Relaxed structures from a DFT study of CH3NH adsorbed on Al-terminated γ-TiAl(110)

They can include metastable forms and reference structures, such as a clean host or a free molecule. Learned potentials proposed many of the starting structures, and made any amorphous part.

A slab (Al48CH4NTi36), relaxed in rev-vdW-DF2 with the first 48 atoms held:
90
Lattice="12.1905 0 0 -4.0635 11.2331 0 0 0 25" pbc="T T F"
Al 0 1.404 6
Al 4.064 1.404 6
Al 8.127 1.404 6
Al 0 4.212 6
Al 4.064 4.212 6
Al 8.127 4.212 6
Al 0 7.021 6
Al 4.064 7.021 6
Al 8.127 7.021 6
Al 0 9.829 6
Al 4.064 9.829 6
Al 8.127 9.829 6
Ti 2.032 0 7.404
Ti 6.095 0 7.404
Ti 10.159 0 7.404
Ti 2.032 2.808 7.404
Ti 6.095 2.808 7.404
Ti 10.159 2.808 7.404
Ti -2.032 5.617 7.404
Ti 2.032 5.617 7.404
Ti 6.095 5.617 7.404
Ti -2.032 8.425 7.404
Ti 2.032 8.425 7.404
Ti 6.095 8.425 7.404
Al 0 1.404 8.808
Al 4.064 1.404 8.808
Al 8.127 1.404 8.808
Al 0 4.212 8.808
Al 4.064 4.212 8.808
Al 8.127 4.212 8.808
Al 0 7.021 8.808
Al 4.064 7.021 8.808
Al 8.127 7.021 8.808
Al 0 9.829 8.808
Al 4.064 9.829 8.808
Al 8.127 9.829 8.808
Ti 2.032 0 10.212
Ti 6.095 0 10.212
Ti 10.159 0 10.212
Ti 2.032 2.808 10.212
Ti 6.095 2.808 10.212
Ti 10.159 2.808 10.212
Ti -2.032 5.617 10.212
Ti 2.032 5.617 10.212
Ti 6.095 5.617 10.212
Ti -2.032 8.425 10.212
Ti 2.032 8.425 10.212
Ti 6.095 8.425 10.212
Al 4.08 1.417 11.616
Al 8.111 1.416 11.618
Al -0.003 4.198 11.645
Al 4.065 4.218 11.633
Al 8.127 4.219 11.634
Al 0 7.012 11.633
Al 4.063 7.018 11.634
Al 8.129 7.034 11.645
Al 0.015 9.817 11.617
Al 4.047 9.816 11.618
Al -0.001 1.387 11.655
Al 8.13 9.846 11.655
Ti 2.14 0.002 12.963
Ti 6.095 0 13.04
Ti 10.052 -0.001 12.971
Ti 2.045 2.803 13.049
Ti 6.096 2.822 13.04
Ti 2.029 5.614 13.048
Ti 6.098 5.622 13.049
Ti 10.158 5.615 13.045
Ti -2.017 8.428 13.05
Ti 2.026 8.412 13.041
Ti 10.146 2.801 13.059
Ti 6.088 8.436 13.059
Al -0.005 1.444 14.417
Al 4.066 1.408 14.366
Al 8.115 1.408 14.367
Al -0.003 4.21 14.375
Al 4.068 4.217 14.364
Al 8.124 4.217 14.368
Al 0.001 7.015 14.367
Al 4.059 7.019 14.364
Al 8.136 7.023 14.376
Al 0.001 9.827 14.369
Al 4.051 9.823 14.364
Al 8.125 9.792 14.419
N 0.097 0.003 15.783
H 1.056 0.004 16.158
H 10.3 0.018 16.505
C 11.32 0.005 16.914
H 11.454 0.896 17.546
H 7.372 10.337 17.536

A slab (Al48CH4NTi36), relaxed in rev-vdW-DF2 with the first 48 atoms held:
90
Lattice="12.1905 0 0 -4.0635 11.2331 0 0 0 25" pbc="T T F"
Al 0 1.404 6
Al 4.064 1.404 6
Al 8.127 1.404 6
Al 0 4.212 6
Al 4.064 4.212 6
Al 8.127 4.212 6
Al 0 7.021 6
Al 4.064 7.021 6
Al 8.127 7.021 6
Al 0 9.829 6
Al 4.064 9.829 6
Al 8.127 9.829 6
Ti 2.032 0 7.404
Ti 6.095 0 7.404
Ti 10.159 0 7.404
Ti 2.032 2.808 7.404
Ti 6.095 2.808 7.404
Ti 10.159 2.808 7.404
Ti -2.032 5.617 7.404
Ti 2.032 5.617 7.404
Ti 6.095 5.617 7.404
Ti -2.032 8.425 7.404
Ti 2.032 8.425 7.404
Ti 6.095 8.425 7.404
Al 0 1.404 8.808
Al 4.064 1.404 8.808
Al 8.127 1.404 8.808
Al 0 4.212 8.808
Al 4.064 4.212 8.808
Al 8.127 4.212 8.808
Al 0 7.021 8.808
Al 4.064 7.021 8.808
Al 8.127 7.021 8.808
Al 0 9.829 8.808
Al 4.064 9.829 8.808
Al 8.127 9.829 8.808
Ti 2.032 0 10.212
Ti 6.095 0 10.212
Ti 10.159 0 10.212
Ti 2.032 2.808 10.212
Ti 6.095 2.808 10.212
Ti 10.159 2.808 10.212
Ti -2.032 5.617 10.212
Ti 2.032 5.617 10.212
Ti 6.095 5.617 10.212
Ti -2.032 8.425 10.212
Ti 2.032 8.425 10.212
Ti 6.095 8.425 10.212
Al 4.08 1.417 11.618
Al 8.112 1.417 11.617
Al -0.001 4.199 11.645
Al 4.064 4.215 11.634
Al 8.127 4.221 11.633
Al 0 7.014 11.635
Al 4.062 7.015 11.633
Al 8.129 7.035 11.645
Al 0.016 9.817 11.619
Al 4.047 9.816 11.616
Al -0.003 1.387 11.654
Al 8.128 9.846 11.655
Ti 2.138 0.001 12.971
Ti 6.096 0 13.04
Ti 10.05 -0.001 12.962
Ti 6.101 2.821 13.041
Ti 10.143 2.807 13.049
Ti -2.031 5.619 13.045
Ti 2.029 5.612 13.049
Ti 6.098 5.62 13.048
Ti 2.032 8.412 13.04
Ti 6.083 8.431 13.049
Ti 2.039 2.798 13.059
Ti -2.02 8.432 13.059
Al 0 1.443 14.417
Al 4.076 1.41 14.364
Al 8.127 1.407 14.369
Al -0.008 4.211 14.375
Al 4.068 4.215 14.364
Al 8.126 4.219 14.367
Al 0.003 7.016 14.367
Al 4.059 7.016 14.364
Al 8.13 7.024 14.375
Al 0.012 9.826 14.367
Al 4.061 9.825 14.366
Al 8.133 9.791 14.418
N 12.088 0.001 15.781
H 7.064 11.231 16.152
H 1.882 0.019 16.511
C 0.861 0.006 16.916
H 0.724 0.897 17.547
H -3.32 10.338 17.538
